Relaxed point defects in CdSc2Te4 (Fd-3m)

Each is one defect in a periodic cell, named by the atoms that it adds and removes. Nearby atoms may have rearranged, and its site needn't be the most stable one. Unless it was free, the lattice is the bulk crystal's, which may come from another functional.

One Te vacancy (Cd8Sc16Te31, charge +2), relaxed in r2SCAN+rVV10:
55
Lattice="0 0 12.0981 0 -12.0981 0 12.0981 0 0" pbc="T T T"
Te 9.036 -11.984 0.111
Te 0.106 -3.071 0.103
Te 6.161 -9.182 0.157
Te 2.917 -5.94 0.171
Cd 1.075 -11.041 1.055
Cd 7.5 -4.612 1.495
Te 6.161 -11.938 2.915
Te 9.226 -9.207 2.89
Te 0.168 -5.931 2.921
Te 2.895 -2.855 2.89
Sc 6.458 -9.084 3.012
Sc 3.025 -5.619 3.022
Sc 12.03 -3.008 3.033
Sc 9.078 -0.075 3.036
Te 5.853 -6.25 3.079
Te 9.125 -2.975 3.11
Te 11.988 -0.091 3.216
Cd 10.659 -7.485 4.611
Cd 4.612 -1.426 4.623
Te 5.853 -9.018 5.846
Te 3.093 -6.252 5.842
Sc 6.028 -6.079 6.018
Sc 9.069 -3.033 6.041
Te 11.993 -2.916 5.952
Te 9.186 -0.11 5.952
Te 8.936 -5.961 6.136
Te 6.139 -3.173 6.126
Sc 12.095 -0.007 6.145
Te 2.919 -11.923 6.153
Te 0.169 -9.175 6.164
Sc 3.024 -9.073 6.477
Cd 7.501 -10.6 7.485
Cd 1.508 -4.614 7.479
Te 6.138 -5.97 8.925
Te 8.956 -3.15 8.946
Te 0.106 -11.993 9.026
Sc 12.031 -9.062 9.087
Te 9.126 -8.986 9.122
Sc 9.069 -6.056 9.064
Te 3.115 -2.979 9.116
Sc 6.045 -3.036 9.059
Sc 3.035 -0.074 9.075
Te 2.896 -9.206 9.241
Te 11.994 -6.142 9.179
Te 5.954 -0.11 9.174
Cd 10.537 -1.548 10.549
Cd 4.612 -7.473 10.671
Sc 9.079 -9.06 12.022
Te 11.989 -8.879 12.004
Te 9.186 -6.145 11.985
Sc 3.034 -3.019 12.021
Te 5.953 -2.923 11.986
Te 3.228 -0.11 11.983
Sc 12.094 -5.951 12.088
Sc 6.155 -0.014 12.083

One Cd vacancy (Cd7Sc16Te32, charge -2), relaxed in r2SCAN+rVV10:
55
Lattice="0 0 12.0981 0 -12.0981 0 12.0981 0 0" pbc="T T T"
Sc 5.913 -12.094 0.004
Sc 9.197 -9.081 0
Sc 0.002 -6.176 0
Sc 3.013 -2.892 0.009
Te 8.903 -12.003 0.093
Te 6.202 -9.175 0.078
Te 2.921 -5.881 0.096
Te 0.09 -3.185 0.078
Cd 7.565 -4.536 1.512
Te 6.202 -12.018 2.922
Te 8.943 -9.173 2.922
Te 0.098 -5.916 2.924
Te 2.944 -3.185 2.93
Sc 9.198 -12.096 3.014
Te 3.067 -9.058 3.042
Sc 5.955 -9.09 3.007
Sc 3.023 -6.175 3.017
Sc 0.018 -2.929 3.006
Te 12.082 -0.039 3.038
Te 5.954 -6.156 3.126
Te 9.184 -2.926 3.129
Cd 10.61 -7.586 4.511
Cd 4.485 -1.46 4.509
Sc 0.006 -12.097 5.92
Sc 3.024 -9.079 5.924
Te 5.956 -8.971 5.942
Te 3.133 -6.15 5.947
Te 11.993 -2.929 5.94
Te 9.176 -0.109 5.944
Sc 6.052 -6.045 6.052
Te 8.976 -5.954 6.141
Te 6.14 -3.119 6.133
Sc 9.068 -3.028 6.054
Te 2.926 -12 6.215
Te 0.098 -9.173 6.182
Cd 7.568 -10.588 7.559
Cd 1.515 -4.538 7.559
Te 0.091 -12.017 8.911
Te 2.944 -9.165 8.914
Te 6.137 -5.962 8.977
Te 8.985 -3.115 8.979
Sc 9.066 -6.042 9.068
Sc 6.055 -3.031 9.065
Sc 3.014 -12.087 9.203
Sc 0.016 -9.089 9.169
Te 9.181 -8.967 9.169
Te 11.992 -6.154 9.168
Te 3.132 -2.919 9.179
Te 5.944 -0.106 9.175
Cd 4.484 -7.586 10.641
Cd 10.612 -1.459 10.636
Te 9.172 -6.15 11.988
Te 5.943 -2.922 11.988
Te 12.083 -9.057 12.059
Te 3.031 -0.008 12.088

One interstitial Te atom (Cd8Sc16Te33, charge -2), relaxed in r2SCAN+rVV10:
57
Lattice="0 0 12.0981 0 -12.0981 0 12.0981 0 0" pbc="T T T"
Sc 6.037 -12.092 0.001
Sc 9.065 -9.057 0.001
Sc 0.007 -6.046 0.001
Sc 3.023 -3.032 -0.001
Te 8.961 -11.985 0.11
Te 6.159 -9.187 0.056
Te 2.906 -5.933 0.051
Te 0.097 -3.121 0.086
Cd 1.275 -10.824 1.273
Cd 7.784 -4.314 1.287
Te 2.84 -9.267 2.829
Te 6.228 -5.878 2.846
Te 6.163 -12.041 2.907
Te 9.017 -9.189 2.905
Te 0.056 -5.936 2.903
Te 2.911 -3.077 2.902
Sc 9.068 -12.095 3.04
Sc 6.1 -9.125 2.974
Sc 2.973 -5.993 2.972
Sc 0.003 -3.03 3.021
Te 9.218 -2.875 3.145
Te 11.946 -0.148 3.148
Te 4.509 -7.564 4.523
Cd 10.574 -7.554 4.539
Cd 4.535 -1.508 4.54
Te 11.958 -2.882 5.919
Te 9.224 -0.154 5.936
Sc 9.069 -3.036 6.049
Sc 0.008 -12.095 6.051
Sc 2.967 -9.109 6.1
Sc 6.065 -6.009 6.086
Te 2.907 -12.036 6.164
Te 0.051 -9.191 6.16
Te 6.237 -9.245 6.204
Te 9 -5.934 6.162
Te 6.168 -3.089 6.157
Te 2.854 -5.866 6.257
Cd 7.782 -10.805 7.776
Cd 1.279 -4.302 7.797
Te 0.096 -12.012 8.975
Te 2.909 -9.196 9.018
Te 6.17 -5.936 9.005
Te 8.989 -3.123 8.974
Sc 3.023 -12.096 9.063
Sc 0.001 -9.077 9.068
Sc 9.069 -6.048 9.061
Sc 6.055 -3.028 9.066
Te 9.217 -8.952 9.223
Te 11.954 -6.18 9.215
Te 3.161 -2.88 9.215
Te 5.93 -0.142 9.22
Cd 4.536 -7.556 10.58
Cd 10.562 -1.491 10.607
Te 11.944 -8.95 11.95
Te 9.223 -6.16 11.944
Te 3.142 -0.151 11.945
Te 5.929 -2.872 11.95

One interstitial Sc atom (Cd8Sc17Te32, charge +3), relaxed in r2SCAN+rVV10:
57
Lattice="0 0 12.0981 0 -12.0981 0 12.0981 0 0" pbc="T T T"
Sc 6.042 -12.061 0.003
Sc 9.105 -9.101 -0.001
Sc 6.003 -6.004 0.008
Sc 2.985 -2.982 0
Te 8.936 -11.988 0.119
Te 6.105 -9.046 0.059
Te 3.016 -5.978 0.056
Te 0.098 -3.149 0.119
Cd 1.499 -10.604 1.48
Cd 7.853 -4.303 1.754
Te 6.155 -11.978 2.896
Te 8.946 -9.075 2.898
Te 0.091 -5.92 2.892
Te 2.99 -3.135 2.902
Sc 6.042 -9.085 3.049
Te 3.138 -8.937 3.034
Te 5.981 -6.09 3.008
Sc 9.092 -11.954 3.053
Sc 2.98 -6.038 3.053
Sc 0.098 -2.98 3.06
Te 12.008 -0.061 3.127
Te 9.303 -2.744 3.292
Cd 10.595 -7.522 4.559
Cd 4.552 -1.495 4.553
Sc 2.992 -9.098 5.914
Te 5.928 -8.936 5.942
Te 3.149 -6.162 5.938
Sc 12.094 -12.093 6.047
Te 12.014 -2.915 5.978
Te 9.172 -0.07 5.966
Te 2.916 -12.012 6.124
Te 0.075 -9.174 6.12
Sc 6.039 -6.041 6.057
Te 8.932 -5.92 6.146
Te 6.16 -3.148 6.163
Sc 9.098 -2.985 6.182
Cd 7.54 -10.597 7.547
Cd 1.502 -4.562 7.54
Te 2.775 -9.331 8.802
Te 0.073 -12.019 8.964
Sc 11.979 -9.101 9.037
Sc 9.101 -6.04 9.033
Sc 2.99 -0.122 9.038
Te 6.097 -5.985 9.09
Te 8.948 -3.141 9.062
Sc 6.044 -2.991 9.055
Te 9.089 -8.942 9.195
Te 11.989 -6.159 9.199
Te 3.14 -3.002 9.199
Te 5.926 -0.098 9.205
Cd 4.263 -7.809 10.345
Cd 10.597 -1.485 10.619
Te 11.993 -8.941 11.977
Te 9.057 -6.111 12.021
Te 3.151 -0.097 11.974
Sc 12.063 -6.043 12.094
Te 5.993 -3.026 12.053

One interstitial Sc atom (Cd8Sc17Te32, charge +2, atomic moments summing to 0.6 μB), relaxed in r2SCAN+rVV10:
57
Lattice="0 0 12.0981 0 -12.0981 0 12.0981 0 0" pbc="T T T"
Sc 6.043 -12.076 0.001
Sc 9.086 -9.092 -0.001
Sc 6.017 -6.018 0.005
Sc 3 -2.992 -0.001
Te 8.943 -11.989 0.114
Te 6.114 -9.078 0.074
Te 2.996 -5.963 0.073
Te 0.102 -3.143 0.111
Cd 1.497 -10.597 1.481
Cd 7.806 -4.318 1.73
Te 6.153 -11.976 2.9
Te 8.953 -9.085 2.901
Te 0.102 -5.927 2.897
Te 2.985 -3.133 2.904
Sc 9.085 -11.968 3.046
Sc 6.043 -9.073 3.033
Te 3.132 -8.941 3.044
Te 5.971 -6.111 3.039
Sc 2.999 -6.038 3.046
Sc 0.09 -2.988 3.051
Te 12.006 -0.066 3.127
Te 9.285 -2.768 3.269
Cd 4.556 -1.493 4.55
Cd 10.594 -7.522 4.553
Sc 3 -9.088 5.929
Te 5.931 -8.942 5.935
Te 3.144 -6.153 5.942
Sc 12.094 -12.091 6.046
Te 12.009 -2.913 5.974
Te 9.171 -0.073 5.964
Te 2.918 -12.006 6.127
Te 0.078 -9.17 6.125
Sc 6.042 -6.041 6.053
Te 8.941 -5.925 6.15
Te 6.151 -3.141 6.166
Sc 9.086 -2.992 6.169
Cd 7.531 -10.594 7.547
Cd 1.498 -4.558 7.545
Te 2.795 -9.307 8.828
Te 0.077 -12.015 8.965
Sc 11.99 -9.093 9.046
Sc 9.085 -6.04 9.045
Sc 3 -0.108 9.046
Te 6.111 -5.968 9.058
Te 8.953 -3.138 9.054
Sc 6.042 -3.008 9.068
Te 9.095 -8.945 9.192
Te 11.983 -6.156 9.194
Te 3.132 -2.992 9.196
Te 5.933 -0.107 9.199
Cd 4.294 -7.777 10.369
Cd 10.595 -1.488 10.614
Te 11.982 -8.944 11.984
Te 9.079 -6.121 12.015
Te 5.975 -2.996 12.03
Te 3.144 -0.097 11.981
Sc 12.076 -6.043 12.095

Te in place of one Cd atom (Cd7Sc16Te33, charge +1, atomic moments summing to 0.6 μB), relaxed in r2SCAN+rVV10:
56
Lattice="0 0 12.0981 0 -12.0981 0 12.0981 0 0" pbc="T T T"
Te 8.941 -11.985 0.108
Te 6.12 -9.173 0.091
Te 2.912 -5.916 0.108
Te 0.097 -3.1 0.088
Cd 7.564 -4.538 1.501
Te 1.177 -10.244 1.85
Te 6.121 -12.006 2.921
Te 9.101 -9.233 2.864
Te 0.155 -6.075 2.862
Te 2.937 -3.094 2.924
Sc 6.229 -9.091 3.005
Sc 3.082 -5.968 3.026
Sc 0.021 -3.201 3.003
Sc 8.993 -0.057 3.026
Te 5.99 -6.176 3.125
Te 9.203 -2.965 3.122
Te 3.336 -8.897 3.199
Te 11.923 -0.302 3.197
Cd 10.564 -7.541 4.554
Cd 4.525 -1.496 4.594
Te 5.99 -8.971 5.92
Te 3.138 -6.143 5.949
Te 12.003 -2.96 5.919
Te 9.17 -0.11 5.949
Te 0.156 -9.231 6.019
Sc 3.083 -9.067 6.128
Sc 6.053 -6.044 6.052
Te 6.159 -3.133 6.147
Sc 9.073 -3.025 6.051
Sc 12.093 -0.054 6.125
Te 2.914 -11.985 6.179
Te 8.974 -5.946 6.151
Cd 7.564 -10.595 7.558
Cd 1.524 -4.536 7.559
Sc 0.021 -9.092 8.894
Te 0.097 -12.008 8.996
Te 2.937 -9.172 9.002
Te 6.159 -5.95 8.965
Te 8.977 -3.133 8.963
Te 9.203 -8.973 9.132
Te 12.003 -6.176 9.135
Sc 9.073 -6.045 9.071
Sc 6.048 -3.02 9.077
Sc 3.032 -0.005 9.114
Te 3.126 -2.915 9.181
Te 5.943 -0.096 9.178
Cd 4.525 -7.502 10.599
Cd 10.528 -1.497 10.599
Te 11.922 -8.899 11.792
Sc 8.993 -9.068 12.04
Te 9.17 -6.146 11.984
Sc 12.093 -5.97 12.04
Te 5.943 -2.916 12
Te 3.097 -0.069 12.027
Sc 3.032 -2.981 12.091
Sc 6.007 -0.006 12.089

Te in place of one Sc atom (Cd8Sc15Te33, charge +1), relaxed in r2SCAN+rVV10:
56
Lattice="0 0 12.0981 0 -12.0981 0 12.0981 0 0" pbc="T T T"
Sc 9.064 -9.082 0.011
Sc 12.091 -6.057 0.005
Sc 3.018 -3.031 0.002
Sc 6.04 -0.007 0.005
Te 8.954 -11.994 0.118
Te 6.134 -9.185 0.08
Te 2.916 -5.961 0.059
Te 0.104 -3.14 0.106
Cd 1.487 -10.629 1.486
Cd 7.575 -4.516 1.567
Te 6.135 -12.033 2.926
Te 8.906 -9.182 2.93
Sc 2.926 -6.09 2.945
Te 0.038 -5.958 2.933
Te 2.905 -3.172 2.914
Sc 5.99 -9.128 2.985
Sc 12.092 -3.023 3.022
Sc 9.066 -0.001 3.029
Te 3.073 -9.007 3.107
Te 5.863 -6.177 3.063
Te 11.979 -0.107 3.139
Te 9.179 -2.914 3.171
Cd 10.496 -7.575 4.538
Cd 4.508 -1.565 4.515
Te 5.863 -9.055 5.937
Te 3.049 -6.228 5.881
Sc 2.926 -9.167 6.025
Te 12.044 -2.937 5.958
Te 9.162 -0.062 5.958
Te 6.042 -6.059 6.054
Sc 9.156 -2.949 6.09
Sc 12.088 -0.009 6.056
Te 2.914 -12.054 6.153
Te 0.038 -9.179 6.156
Te 9.032 -5.883 6.226
Te 6.219 -3.064 6.177
Cd 7.574 -10.548 7.597
Cd 1.588 -4.542 7.573
Te 2.902 -9.198 8.945
Te 0.1 -12.009 8.974
Te 6.219 -5.936 9.047
Te 9.007 -3.108 9.008
Sc 12.089 -9.093 9.092
Sc 6.089 -2.984 9.13
Sc 3.015 -0.012 9.083
Te 9.18 -8.946 9.197
Te 12.044 -6.158 9.177
Sc 9.155 -6.026 9.163
Te 3.169 -2.929 9.183
Te 5.944 -0.079 9.183
Cd 4.51 -7.597 10.545
Cd 10.594 -1.488 10.631
Te 11.978 -8.975 12.008
Te 5.946 -2.928 12.036
Te 3.124 -0.121 11.994
Te 9.165 -6.153 12.052

Cd in place of one Te atom (Cd9Sc16Te31, charge +2), relaxed in r2SCAN+rVV10:
56
Lattice="0 0 12.0981 0 -12.0981 0 12.0981 0 0" pbc="T T T"
Te 8.98 -11.995 0.103
Te 6.146 -9.194 0.134
Te 0.09 -3.122 0.093
Te 2.89 -5.954 0.163
Cd 1.463 -10.672 1.427
Cd 7.518 -4.582 1.504
Te 6.146 -11.962 2.904
Te 9.156 -9.196 2.901
Te 0.172 -5.985 2.905
Te 2.912 -2.883 2.893
Sc 6.364 -9.105 2.992
Sc 3.059 -5.653 3.011
Sc 12.059 -3.015 3.013
Sc 9.075 -0.059 3.017
Te 5.88 -6.247 3.079
Te 9.155 -2.967 3.116
Te 11.999 -0.102 3.154
Cd 2.094 -8.702 3.392
Cd 10.602 -7.48 4.616
Cd 4.602 -1.423 4.632
Te 5.878 -9.02 5.851
Te 3.076 -6.242 5.857
Te 11.988 -2.95 5.927
Te 9.158 -0.108 5.934
Sc 6.021 -6.081 6.018
Te 2.889 -11.935 6.144
Te 0.171 -9.193 6.112
Te 8.92 -5.95 6.148
Te 6.132 -3.174 6.131
Sc 9.06 -3.024 6.051
Sc 12.063 -0.049 6.086
Sc 3.057 -9.087 6.443
Cd 7.517 -10.594 7.516
Cd 1.503 -4.586 7.512
Te 6.131 -5.967 8.924
Te 0.091 -12.005 8.977
Te 8.966 -3.138 8.96
Sc 12.059 -9.085 9.082
Te 9.155 -8.982 9.131
Te 11.987 -6.171 9.149
Sc 9.059 -6.048 9.074
Te 3.12 -2.965 9.133
Sc 6.05 -3.033 9.065
Sc 3.015 -0.059 9.08
Te 2.911 -9.205 9.214
Te 5.933 -0.111 9.162
Cd 10.557 -1.517 10.581
Cd 4.602 -7.466 10.674
Sc 9.075 -9.081 12.039
Te 11.999 -8.945 11.995
Te 9.159 -6.164 11.99
Sc 12.063 -6.013 12.049
Sc 3.014 -3.018 12.039
Te 5.933 -2.936 11.987
Te 3.161 -0.103 11.995
Sc 6.084 -0.027 12.071

Sc in place of one Te atom (Cd8Sc17Te31, charge +1), loosely relaxed in r2SCAN+rVV10:
56
Lattice="0 0 12.0981 0 -12.0981 0 12.0981 0 0" pbc="T T T"
Te 8.884 -12.007 0.048
Te 0.116 -9.065 0.015
Te 0.093 -3.212 0.041
Te 6.132 -9.204 0.071
Te 2.88 -5.92 0.063
Sc 3.701 -8.284 1.357
Cd 7.463 -4.631 1.527
Te 6.19 -12.062 2.867
Te 9.222 -9.208 2.872
Te 5.662 -6.431 2.946
Te 0.068 -5.939 2.885
Te 2.902 -2.873 2.864
Sc 6.438 -9.239 3.043
Sc 12.049 -2.981 2.961
Sc 9.137 -0.053 2.964
Te 12.047 -0.071 3.027
Te 9.122 -2.976 3.083
Cd 2.053 -10.078 3.176
Sc 2.874 -5.652 3.151
Cd 10.642 -7.501 4.629
Cd 4.594 -1.44 4.622
Te 5.881 -9.064 5.863
Te 3.052 -6.209 5.945
Sc 5.968 -6.142 5.936
Te 11.971 -2.969 5.892
Te 9.121 -0.131 5.884
Sc 9.053 -3.045 6.031
Sc 12.026 -0.062 5.973
Te 2.861 -11.994 6.141
Sc 2.976 -9.116 6.131
Te 8.886 -5.975 6.104
Te 6.128 -3.223 6.085
Te 0.101 -9.226 6.155
Cd 7.568 -10.61 7.541
Cd 1.454 -4.528 7.577
Te 6.163 -5.956 8.833
Te 0.089 -12.045 8.914
Te 2.935 -9.187 8.975
Sc 9.079 -6.066 9.046
Te 8.96 -3.144 8.951
Sc 6.039 -3.021 9.032
Te 5.918 -0.118 9.126
Sc 0 -9.13 9.175
Te 9.182 -9.002 9.166
Te 11.978 -6.207 9.154
Te 3.103 -2.918 9.159
Sc 3.002 -0.007 9.163
Cd 4.578 -7.472 10.431
Cd 10.579 -1.511 10.593
Te 9.095 -6.211 11.973
Te 5.89 -2.988 11.966
Sc 5.935 -0.083 12.041
Te 3.027 -11.978 12.083
Sc 9.274 -9.118 12.075
Sc 12 -6.167 12.061
Sc 2.982 -2.777 12.067

Sc in place of one Te atom (Cd8Sc17Te31, charge +3), relaxed in r2SCAN+rVV10:
56
Lattice="0 0 12.0981 0 -12.0981 0 12.0981 0 0" pbc="T T T"
Sc 2.842 -9.315 0.008
Sc 9.142 -9.13 0.004
Te 12.074 -9.112 0.021
Te 2.962 -0.068 0.006
Te 8.881 -12.003 0.069
Te 0.083 -3.192 0.059
Te 5.898 -9.234 0.176
Te 2.843 -6.168 0.193
Cd 7.559 -4.545 1.543
Te 6.19 -11.992 2.887
Te 9.053 -9.141 2.918
Te 0.124 -5.922 2.899
Te 2.95 -3.006 2.895
Te 0.006 -12.095 3.031
Sc 9.183 -12.093 2.999
Te 5.847 -6.254 3.037
Sc 12.088 -2.929 2.994
Sc 6.235 -9.131 3.08
Sc 2.986 -5.805 3.092
Te 9.183 -2.906 3.102
Cd 2.225 -9.898 3.161
Cd 10.638 -7.475 4.591
Cd 4.604 -1.426 4.59
Te 5.877 -8.998 5.923
Te 3.102 -6.219 5.925
Sc 6.038 -6.052 5.927
Te 12.004 -2.925 5.911
Te 9.156 -0.089 5.911
Sc 9.081 -3.01 6.042
Sc 12.053 -0.028 5.958
Te 2.91 -11.933 6.147
Te 0.169 -9.171 6.143
Te 8.945 -5.94 6.132
Te 6.148 -3.148 6.109
Sc 3.032 -9.067 6.353
Cd 7.567 -10.597 7.542
Cd 1.475 -4.548 7.522
Te 6.241 -5.892 8.822
Te 0.105 -12.009 8.906
Te 9.007 -3.099 8.969
Sc 6.088 -2.98 9.034
Sc 12.016 -9.115 9.12
Sc 9.147 -6.006 9.05
Sc 3.003 -0.101 9.117
Te 2.957 -9.157 9.225
Te 9.139 -8.965 9.203
Te 12.04 -6.201 9.181
Te 3.135 -2.98 9.177
Te 5.909 -0.079 9.17
Cd 4.797 -7.245 10.593
Cd 10.605 -1.459 10.599
Te 9.085 -6.224 11.981
Te 5.877 -3.002 11.975
Sc 11.978 -6.1 12.083
Sc 2.974 -3.039 12.074
Sc 5.964 -0.11 12.076

Sc in place of one Te atom (Cd8Sc17Te31, charge +5), loosely relaxed in r2SCAN+rVV10:
56
Lattice="0 0 12.0981 0 -12.0981 0 12.0981 0 0" pbc="T T T"
Te 3.061 -12.087 0.048
Te 0.015 -9.043 0.048
Sc 9.094 -9.046 0.003
Sc 3.042 -3.016 0.007
Te 9.019 -11.978 0.143
Sc 12 -5.997 0.05
Te 0.104 -3.069 0.109
Sc 6.105 -0.078 0.055
Te 5.92 -9.19 0.259
Te 2.88 -6.154 0.279
Cd 0.133 -12.027 0.42
Cd 7.552 -4.536 1.583
Te 9.243 -9.158 2.914
Te 0.206 -5.884 2.949
Te 2.94 -2.839 2.915
Te 6.237 -11.911 2.951
Sc 6.476 -9.053 3.145
Te 5.872 -6.224 3.081
Te 9.186 -2.914 3.131
Sc 12.076 -2.935 3.106
Sc 9.177 -0.025 3.132
Te 0.005 -12.088 3.215
Sc 3.058 -5.6 3.168
Cd 10.707 -7.433 4.633
Cd 4.644 -1.357 4.642
Te 5.873 -8.969 5.933
Te 3.13 -6.221 5.949
Sc 6.077 -6.016 5.977
Sc 9.083 -3.011 6.047
Te 12.015 -2.873 6.004
Te 9.217 -0.082 6.021
Sc 0.01 -12.08 6.138
Te 6.153 -3.114 6.146
Te 2.949 -11.914 6.245
Te 0.18 -9.137 6.235
Te 8.981 -5.936 6.166
Sc 3.032 -9.059 6.426
Cd 7.544 -10.564 7.529
Cd 1.521 -4.541 7.525
Te 6.288 -5.849 8.859
Te 8.971 -3.149 8.956
Te 0.176 -11.952 9.078
Sc 12.026 -9.028 9.128
Sc 9.188 -6.044 9.078
Sc 6.071 -2.942 9.067
Sc 3.097 -0.094 9.132
Te 9.154 -8.979 9.229
Te 3.135 -2.966 9.23
Te 3.013 -9.092 9.251
Te 12.087 -6.133 9.267
Te 5.985 -0.035 9.266
Cd 10.502 -1.529 10.471
Cd 4.866 -7.163 10.65
Sc 2.897 -9.197 12.026
Te 9.134 -6.171 12.025
Te 5.922 -2.947 12.023

Sc in place of one Te atom (Cd8Sc17Te31, charge +2, atomic moments summing to 0.7 μB), loosely relaxed in r2SCAN+rVV10:
56
Lattice="0 0 12.0981 0 -12.0981 0 12.0981 0 0" pbc="T T T"
Te 8.873 -12.011 0.049
Te 0.069 -3.194 0.032
Te 6.115 -9.223 0.078
Te 2.862 -5.912 0.055
Sc 3.629 -8.376 1.337
Cd 7.456 -4.644 1.509
Te 6.207 -12.078 2.854
Te 9.208 -9.218 2.897
Te 5.658 -6.455 2.934
Te 0.058 -5.916 2.864
Te 2.899 -2.882 2.883
Sc 6.424 -9.267 3.044
Sc 12.034 -2.951 2.952
Sc 9.175 -0.078 2.966
Te 12.068 -0.044 3.014
Sc 2.867 -5.661 3.075
Te 9.121 -2.994 3.078
Cd 2.103 -10.06 3.34
Cd 10.661 -7.499 4.619
Cd 4.59 -1.407 4.629
Te 5.904 -9.063 5.869
Te 3.045 -6.202 5.89
Sc 5.969 -6.13 5.934
Te 11.967 -2.967 5.881
Te 9.12 -0.137 5.885
Sc 9.049 -3.053 6.031
Sc 12.016 -0.071 5.97
Te 2.869 -11.955 6.149
Te 0.149 -9.215 6.138
Te 8.88 -5.983 6.083
Te 6.114 -3.222 6.065
Sc 3.032 -9.07 6.28
Cd 7.574 -10.611 7.548
Cd 1.469 -4.53 7.542
Te 6.162 -5.956 8.822
Te 0.079 -12.03 8.904
Te 8.961 -3.142 8.949
Sc 9.087 -6.056 9.021
Sc 6.035 -3.028 9.01
Te 2.941 -9.176 9.086
Te 11.986 -6.194 9.132
Te 5.912 -0.124 9.127
Sc 12.091 -9.118 9.157
Te 9.181 -8.998 9.175
Te 3.101 -2.925 9.155
Sc 2.993 -0.019 9.168
Cd 4.625 -7.426 10.487
Cd 10.566 -1.483 10.584
Te 9.083 -6.229 11.957
Sc 11.979 -6.136 12.035
Te 5.873 -3.008 11.953
Sc 5.918 -0.111 12.031
Te 3.02 -12.014 12.086
Sc 9.324 -9.133 12.077
Te 0.106 -9.048 12.096
Sc 2.962 -2.792 12.066

Sc in place of one Cd atom (Cd15Sc33Te64, charge +1), relaxed in r2SCAN+rVV10:
112
Lattice="12.0981 -12.0981 0 12.0981 0 12.0981 0 -12.0981 12.0981" pbc="T T T"
Te 8.971 -9.184 2.919
Te 2.917 -3.131 2.924
Sc 6.049 -9.068 3.03
Sc 3.034 -6.052 3.031
Te 12.015 -12.186 3.112
Te 5.948 -6.152 3.126
Cd 10.582 -7.557 4.531
Cd 4.542 -1.517 4.534
Te 12.002 -15.016 5.94
Te 9.181 -12.194 5.941
Te 5.952 -8.974 5.948
Te 3.126 -6.147 5.948
Sc 9.075 -15.121 6.045
Sc 3.033 -9.067 6.045
Sc 6.051 -6.048 6.048
Sc 9.072 -3.027 6.048
Sc 12.101 -12.097 6.087
Sc 15.12 -9.079 6.089
Te 8.974 -5.951 6.149
Te 6.149 -3.126 6.15
Te 15.021 -12 6.155
Te 12.199 -9.177 6.151
Cd 13.61 -16.637 7.568
Cd 7.558 -10.589 7.569
Te 8.965 -15.231 8.969
Te 12.207 -11.993 8.982
Te 2.917 -9.178 8.97
Te 15.016 -9.184 8.984
Te 6.156 -5.946 8.969
Te 8.97 -3.131 8.969
Sc 9.076 -18.15 9.075
Sc 6.044 -15.119 9.076
Sc 15.131 -12.108 9.076
Sc 12.091 -9.068 9.073
Sc 9.073 -6.049 9.07
Sc 6.05 -3.027 9.071
Te 11.998 -18.257 9.18
Te 15.228 -15.023 9.172
Te 5.934 -12.195 9.183
Te 18.045 -12.204 9.173
Te 9.175 -8.97 9.171
Te 11.993 -6.152 9.172
Cd 10.577 -13.616 10.57
Cd 4.542 -7.554 10.57
Cd 16.642 -7.553 10.569
Cd 10.579 -1.517 10.571
Te 12.004 -21.08 12.006
Te 9.182 -18.255 12.001
Te 5.936 -15.012 12.004
Te 18.048 -15.025 11.995
Te 3.107 -12.186 12.016
Te 15.223 -12.198 11.995
Te 11.999 -8.976 11.993
Te 9.173 -6.149 11.993
Sc 12.102 -18.103 12.097
Sc 15.13 -15.12 12.09
Sc 6.085 -12.092 12.102
Sc 18.144 -12.107 12.09
Sc 9.077 -9.068 12.09
Sc 21.126 -9.079 12.098
Sc 12.091 -6.054 12.089
Sc 15.114 -3.066 12.103
Te 15.023 -18.047 12.2
Te 12.201 -15.21 12.201
Te 8.982 -11.997 12.202
Te 21.068 -12.001 12.201
Te 6.151 -9.171 12.199
Te 18.232 -9.179 12.201
Te 15.02 -5.963 12.203
Te 12.194 -3.129 12.2
Sc 13.604 -22.677 13.603
Cd 7.558 -16.635 13.612
Cd 19.658 -16.638 13.612
Cd 13.608 -10.588 13.618
Te 12.207 -18.046 15.016
Te 15.016 -15.218 15.017
Te 6.154 -11.992 15.021
Te 18.244 -11.994 15.016
Te 8.982 -9.184 15.016
Te 12.208 -5.959 15.015
Sc 15.124 -18.111 15.12
Sc 12.091 -15.124 15.129
Sc 9.075 -12.108 15.129
Sc 21.136 -12.102 15.121
Sc 6.088 -9.074 15.12
Sc 12.097 -3.065 15.121
Te 15.209 -21.089 15.213
Te 18.039 -18.257 15.22
Te 9.175 -15.023 15.222
Te 21.279 -15.017 15.219
Te 11.993 -12.206 15.223
Te 15.229 -8.971 15.222
Cd 16.642 -13.617 16.633
Cd 10.579 -7.553 16.631
Te 18.039 -21.076 18.039
Te 15.219 -18.255 18.038
Te 11.997 -15.027 18.046
Te 9.172 -12.199 18.046
Sc 18.146 -18.15 18.144
Sc 12.091 -12.108 18.143
Te 15.02 -11.998 18.239
Te 12.201 -9.178 18.232
Te 21.069 -18.045 18.252
Te 18.25 -15.226 18.253
Cd 19.658 -22.687 19.665
Cd 13.611 -16.635 19.667
Te 18.256 -18.039 21.066
Sc 15.118 -12.095 21.134
Te 12.202 -11.993 21.068
Sc 12.097 -9.075 21.125
Te 21.279 -21.073 21.278
Te 15.218 -15.011 21.282
